Relaxed structures from a DFT study of Ge on As's site at the extrinsic stacking fault on (111) in GaAs (F-43m)

They can include metastable forms, forms that only their symmetry keeps from distorting, and reference structures, such as a clean host or a free molecule. Many lattices were held, and may come from another functional. Learned potentials proposed many of the starting structures, and made any amorphous part.

A periodic cell with the fault and a point defect at one site (83 As, 84 Ga and 1 Ge atoms, charge -1), relaxed in r2SCAN:
168
Lattice="12.0318 -6.9465 0 0 13.8931 0 0 0 22.9622" pbc="T T T"
As 6.02 -3.473 2.432
As 10.032 -3.476 2.428
As 4.023 -0.008 2.43
As 8.022 -0.003 2.431
As 2.005 3.486 2.43
As 6.011 3.469 2.428
As 10.025 3.474 2.432
As 0.004 6.947 2.431
As 4.009 6.947 2.432
As 8.022 6.943 2.432
As 12.021 6.939 2.43
As 2.007 10.424 2.429
Ga 8.025 -4.633 3.243
Ga 10.03 -1.16 3.243
Ga 2.006 -1.146 3.242
Ga 0.011 2.308 3.242
Ga 4 2.308 3.242
Ga 8.019 2.315 3.243
Ga 6.015 5.785 3.243
Ga 0.002 9.264 3.243
Ga 4.011 9.264 3.243
Ga 6.015 -1.157 3.256
Ga 2.006 5.785 3.256
Ga 10.03 5.79 3.256
As 8.024 -4.632 5.705
As 2.007 -1.158 5.706
As 6.022 -1.161 5.714
As 10.029 -1.159 5.704
As 0.001 2.315 5.705
As 4.012 2.315 5.705
As 8.021 2.314 5.705
As 2.007 5.794 5.714
As 6.015 5.786 5.705
As 10.023 5.786 5.714
As 0.002 9.264 5.705
As 4.011 9.263 5.705
Ga 10.03 -5.79 6.531
Ga 4.012 -2.315 6.532
Ga 8.026 -2.318 6.534
Ga 2.006 1.157 6.53
Ga 6.016 1.157 6.531
Ga 10.028 1.158 6.526
Ga 0.003 4.63 6.531
Ga 4.011 4.629 6.531
Ga 8.019 4.629 6.534
Ga 2.006 8.108 6.534
Ga 6.017 8.104 6.526
Ga 0.002 11.579 6.531
As 10.028 -5.789 9.004
As 4.011 -2.316 9.004
As 8.024 -2.317 9.005
As 2.006 1.157 9.003
As 6.017 1.157 9.004
As 10.027 1.157 8.999
As 0.001 4.63 9.004
As 4.011 4.63 9.004
As 8.02 4.629 9.006
As 2.006 8.106 9.005
As 6.017 8.103 8.999
As 0.001 11.577 9.004
Ga 2.006 -1.158 9.827
Ga 6.017 -1.159 9.825
Ga 10.028 -1.157 9.824
Ga 0.001 2.314 9.827
Ga 4.011 2.314 9.827
Ga 8.022 2.313 9.825
Ga 12.03 2.315 9.825
Ga 2.006 5.789 9.825
Ga 6.015 5.789 9.825
Ga 10.027 5.788 9.825
Ga 4.013 9.261 9.825
Ga 8.021 9.26 9.825
As 2.006 -1.159 12.28
As 6.017 -1.159 12.278
As 10.027 -1.156 12.277
As 0.001 2.315 12.279
As 4.012 2.315 12.28
As 8.024 2.314 12.277
As 2.006 5.788 12.278
As 6.017 5.791 12.277
As 10.027 5.788 12.278
As -0.001 9.26 12.277
As 4.013 9.26 12.277
As 8.02 9.261 12.277
Ga 6.016 -3.474 13.107
Ga 10.024 -3.472 13.101
Ga 0 -0.001 13.108
Ga 4.012 -0.001 13.108
Ga 8.021 -0.001 13.107
Ga 2.006 3.473 13.108
Ga 6.02 3.474 13.1
Ga 10.028 3.473 13.107
Ga 0.001 6.945 13.107
Ga 4.011 6.945 13.107
Ga 8.023 6.946 13.107
Ga 2.006 10.415 13.101
As 6.014 -3.473 15.574
As 10.022 -3.471 15.565
As 0.003 0 15.574
As 4.009 0 15.574
As 8.02 0.001 15.575
As 2.006 3.47 15.574
As 6.022 3.476 15.564
As 10.03 3.474 15.575
As 0.001 6.943 15.574
As 4.011 6.943 15.575
As 8.024 6.947 15.575
As 2.006 10.413 15.565
Ga 8.021 -4.629 16.398
Ga 12.025 -4.627 16.399
Ga 6.013 -1.156 16.402
Ga 10.025 -1.159 16.398
Ga 4.02 2.32 16.398
Ga 8.023 2.318 16.398
Ga 2.006 5.784 16.402
Ga 6.02 5.788 16.398
Ga 10.031 5.79 16.403
Ga 0.003 9.259 16.398
Ga 4.01 9.259 16.398
Ga 2.006 12.725 16.399
As 2.006 -1.15 18.839
As 0.009 2.31 18.839
As 4.003 2.31 18.839
As 8.023 -4.631 18.85
As 6.01 -1.155 18.855
As 10.027 -1.16 18.85
As 8.02 2.315 18.85
As 2.006 5.781 18.854
As 6.016 5.786 18.85
As 10.033 5.792 18.855
As 0.002 9.263 18.85
As 4.01 9.262 18.85
Ga 10.036 -5.781 19.676
Ga 8.018 -2.313 19.669
Ga 12.029 -2.328 19.676
Ga 2.006 1.156 19.727
Ga 6.008 1.166 19.677
Ga 10.027 1.157 19.666
Ga 4.014 4.618 19.676
Ga 8.026 4.633 19.669
Ga 2.006 8.098 19.669
Ga 6.017 8.104 19.666
Ga 0.012 11.58 19.677
Ga 4 11.58 19.676
As 4.023 -2.314 22.131
As 8.024 -2.317 22.125
As 6.019 1.145 22.131
Ge 2.009 1.156 22.124
As 10.027 1.157 22.122
As 0.009 4.638 22.131
As 4.002 4.639 22.131
As 8.02 4.629 22.125
As 12.021 4.633 22.131
As 2.007 8.105 22.124
As 6.017 8.104 22.122
As 10.025 8.092 22.131
Ga 10.036 -3.479 22.926
Ga 0.049 0.027 22.919
Ga 3.965 0.025 22.919
Ga 8.024 0.002 22.931
Ga 12.03 -0.001 22.93
Ga 2.006 3.417 22.919
Ga 6.008 3.468 22.925
Ga 10.029 3.47 22.931
Ga 4.015 6.946 22.931
Ga 8.02 6.949 22.931
Ga 2.006 10.428 22.926
Ga 6.016 10.416 22.931
